Relaxed crystal structures

PbEuSe2 (R-3m), relaxed in r2SCAN+rVV10:
{"group": "R-3m", "cell": {"a": 4.335, "c": 21.346}, "sites": [["Eu", "3a", 0, 0, 0], ["Pb", "3b", 0, 0, 0.5], ["Se", "6c", 0, 0, 0.2521]]}

EuSe3 (P-421m), relaxed in r2SCAN+rVV10:
{"group": "P-42_1m", "cell": {"a": 7.05, "c": 3.951}, "sites": [["Eu", "2a", 0, 0, 0], ["Se", "2c", 0, 0.5, 0.1485], ["Se", "4e", 0.2007, 0.7007, 0.4876]]}

TlEuSe2 (R-3m), relaxed in r2SCAN+rVV10:
{"group": "R-3m", "cell": {"a": 4.298, "c": 22.046}, "sites": [["Eu", "3a", 0, 0, 0], ["Tl", "3b", 0, 0, 0.5], ["Se", "6c", 0, 0, 0.2611]]}

TlSrSe2 (R-3m), no spin, relaxed in r2SCAN+rVV10:
{"group": "R-3m", "cell": {"a": 4.349, "c": 21.526}, "sites": [["Sr", "3a", 0, 0, 0], ["Tl", "3b", 0, 0, 0.5], ["Se", "6c", 0, 0, 0.2502]]}

NaEu2InSe4 (Cmmm), relaxed in r2SCAN+rVV10:
{"group": "Cmmm", "cell": {"a": 8.546, "b": 11.999, "c": 4.162}, "sites": [["In", "2a", 0, 0, 0], ["Na", "2b", 0.5, 0, 0], ["Eu", "4f", 0.25, 0.25, 0.5], ["Se", "4h", 0.2285, 0, 0.5], ["Se", "4i", 0, 0.2444, 0]]}

KEu2InSe4 (Cmmm), relaxed in r2SCAN+rVV10:
{"group": "Cmmm", "cell": {"a": 8.717, "b": 12.22, "c": 4.203}, "sites": [["In", "2a", 0, 0, 0], ["K", "2b", 0.5, 0, 0], ["Eu", "4f", 0.25, 0.25, 0.5], ["Se", "4h", 0.2164, 0, 0.5], ["Se", "4i", 0, 0.237, 0]]}

KInSe2 (R-3m), no spin, relaxed in r2SCAN+rVV10:
{"group": "R-3m", "cell": {"a": 4.052, "c": 22.662}, "sites": [["In", "3a", 0, 0, 0], ["K", "3b", 0, 0, 0.5], ["Se", "6c", 0, 0, 0.2668]]}

SrEu2HgSe4 (Cmmm), relaxed in r2SCAN+rVV10:
{"group": "Cmmm", "cell": {"a": 8.473, "b": 12.364, "c": 4.288}, "sites": [["Hg", "2a", 0, 0, 0], ["Sr", "2b", 0.5, 0, 0], ["Eu", "4f", 0.25, 0.25, 0.5], ["Se", "4h", 0.2333, 0, 0.5], ["Se", "4i", 0, 0.2535, 0]]}

EuSe2 (Fddd), relaxed in r2SCAN+rVV10:
{"group": "Fddd", "origin": 2, "cell": {"a": 4.565, "b": 9.62, "c": 14.601}, "sites": [["Eu", "8a", 0.125, 0.125, 0.125], ["Se", "16g", 0.125, 0.125, 0.4869]]}
